Relaxed surfaces of TeS3Cd4 (P-43m)

Miller indices refer to the conventional cell with roughly a = 6.0 Å. A slab's termination, or an adsorbate's site, needn't be the most stable one. Unless it was free, the lattice is the bulk crystal's, which may come from another functional.

A (110) slab (12 Cd, 9 S and 3 Te atoms), relaxed in r2SCAN with the first 8 atoms held:
24
Lattice="6.0473 0 0 0 8.5522 0 0 0 25.1941" pbc="T T F"
Cd 1.599 4.276 11.466
S 3.024 2.138 11.59
S 3.024 6.414 11.59
Cd 1.599 0 11.714
S 0 0 13.728
Cd 4.448 2.014 13.728
Te 0 4.276 13.728
Cd 4.448 6.538 13.728
S 3.138 2.246 7.249
S 3.138 6.306 7.249
Cd 2.203 0 7.671
Cd 1.822 4.276 7.795
Te 0.022 0 9.396
Cd 4.436 2.263 9.425
Cd 4.436 6.289 9.425
S 6.025 4.276 9.477
S 2.968 2.095 15.815
S 2.968 6.457 15.815
Cd 1.437 0 15.915
Cd 1.61 4.276 16.05
Cd 4.877 2.198 17.426
Cd 4.877 6.354 17.426
S 0.031 4.276 18.022
Te 0.145 0 18.41

A (210) slab (32 Cd, 24 S and 8 Te atoms), relaxed in r2SCAN:
64
Lattice="12.0946 0 0 0 13.5222 0 0 0 25.1977" pbc="T T F"
S 2.844 10.863 7.105
S 11.676 4.104 7.264
Te 6.223 8.256 8.139
Te 0.341 8.487 8.149
Cd 1.982 12.744 8.267
S 9.23 0.881 8.369
Cd 11.047 6.215 8.423
S 3.007 1.451 8.524
Cd 9.777 3.25 8.644
Cd 1.373 3.282 8.799
Cd 4.329 10.305 8.927
Cd 4.247 6.739 8.952
Cd 7.051 0.569 9.316
Cd 10.925 10.07 9.764
S 9.124 5.451 9.916
S 2.617 5.41 10.063
S 0.119 12.191 10.078
S 5.619 12.27 10.096
Cd 7.485 7.375 10.495
Cd 10.523 0.466 10.571
Cd 4.061 0.857 10.728
Cd 1.293 7.622 10.69
Te 6.122 2.856 10.892
Te 11.996 2.781 11.205
S 3.027 9.449 11.182
S 8.958 9.468 11.201
Cd 7.396 11.485 11.74
Cd 4.249 4.73 11.922
Cd 1.589 11.416 12.045
Cd 10.425 4.942 12.067
S 8.87 13.465 12.424
S 5.935 6.632 12.471
S 11.982 6.891 12.726
S 2.823 0.057 12.774
Cd 4.377 8.581 13.131
Cd 7.636 2.106 13.152
Cd 10.296 8.792 13.276
Cd 1.348 2.037 13.458
S 2.911 4.054 13.996
S 9.074 4.074 14.016
Te 5.949 10.741 13.993
Te 0.075 10.666 14.306
Cd 7.34 5.9 14.508
Cd 10.108 12.665 14.47
Cd 4.476 13.056 14.627
Cd 1.438 6.147 14.702
S 6.166 1.331 15.12
S 11.666 1.252 15.102
S 8.664 8.112 15.134
S 3.077 8.072 15.282
Cd 4.878 3.452 15.434
Cd 1.004 12.953 15.881
Cd 10.295 6.783 16.246
Cd 10.377 3.217 16.27
Cd 7.42 10.24 16.398
Cd 3.73 10.272 16.553
S 9.054 12.071 16.674
Cd 5 7.307 16.775
S 3.183 12.641 16.828
Cd 8.029 0.779 16.931
Te 6.389 5.035 17.048
Te 0.175 5.266 17.059
S 5.628 9.418 17.934
S 8.891 2.659 18.092

A (100) slab (12 Cd, 9 S and 3 Te atoms), relaxed in r2SCAN with the first 14 atoms held:
24
Lattice="6.0473 0 0 0 6.0473 0 0 0 32.5219" pbc="T T F"
Te 0 0 11.638
S 3.024 3.024 11.638
Cd 1.599 1.599 13.237
Cd 4.448 4.448 13.237
S 3.024 0 14.662
S 0 3.024 14.662
Cd 4.448 1.599 16.086
Cd 1.599 4.448 16.086
Te 0 0 17.685
S 3.024 3.024 17.685
Cd 1.599 1.599 19.285
Cd 4.448 4.448 19.285
S 3.024 0 20.709
S 0 3.024 20.709
Cd 4.625 4.625 8.374
S 2.879 0.12 8.567
S 0.12 2.879 8.567
Cd 4.42 1.606 10.02
Cd 1.606 4.42 10.02
Cd 4.557 1.499 22.14
Cd 1.499 4.557 22.14
S 3.217 3.217 23.511
Cd 1.593 1.593 23.984
Te 5.789 5.789 24.032

A (331) slab (32 Cd, 24 S and 8 Te atoms), relaxed in r2SCAN with the first 27 atoms held:
64
Lattice="8.5522 0 0 4.2761 18.639 0 0 0 24.5387" pbc="T T F"
Cd 2.262 2.367 10.045
Cd 6.29 2.367 10.045
Cd 4.276 11.829 10.206
S 4.276 3.924 10.412
Te 8.552 3.924 10.412
S 6.414 13.244 10.412
S 10.69 13.244 10.412
Cd 2.262 8.253 11.432
Cd 6.29 8.253 11.432
Cd 8.552 17.772 11.352
Cd 4.276 17.715 11.593
S 2.138 0.491 11.799
S 6.414 0.491 11.799
S 4.276 9.81 11.799
Te 8.552 9.81 11.799
Cd 4.276 5.019 12.739
Cd 6.29 14.139 12.82
Cd 10.814 14.139 12.82
Cd 8.552 4.962 12.981
S 2.138 6.377 13.187
S 6.414 6.377 13.187
S 4.276 15.696 13.187
Te 8.552 15.696 13.187
Cd 4.276 10.905 14.127
Cd 2.014 1.386 14.207
Cd 6.538 1.386 14.207
Cd 8.552 10.848 14.368
Te 4.276 11.273 7.357
S 2.25 1.767 7.546
S 6.302 1.767 7.546
S 8.552 10.956 7.552
Cd 4.276 0.391 7.784
Cd 8.552 0.831 7.758
Cd 6.45 9.748 7.91
Cd 10.654 9.748 7.91
Te 4.276 16.83 8.703
S 2.22 7.421 8.878
S 6.332 7.421 8.878
S 8.552 16.769 8.866
Cd 4.276 6.006 9.158
Cd 8.552 6.339 9.206
Cd 6.515 15.43 9.381
Cd 10.589 15.43 9.381
Cd 8.552 11.88 9.938
S 6.413 12.264 14.438
S 10.691 12.264 14.438
S 8.552 2.939 14.472
Te 4.276 2.96 14.566
Cd 2.07 7.563 15.714
Cd 6.482 7.563 15.714
Cd 4.276 16.818 15.79
S 8.552 8.934 15.902
Cd 8.552 17.015 15.904
S 6.354 18.207 15.875
S 10.75 18.207 15.875
Te 4.276 9.141 16.252
Cd 8.552 4.472 16.495
Cd 6.466 13.793 16.463
Cd 10.638 13.793 16.463
Cd 4.276 4.8 16.703
S 8.552 14.828 17.215
S 2.042 5.567 17.305
S 6.51 5.567 17.305
Te 4.276 14.763 17.739
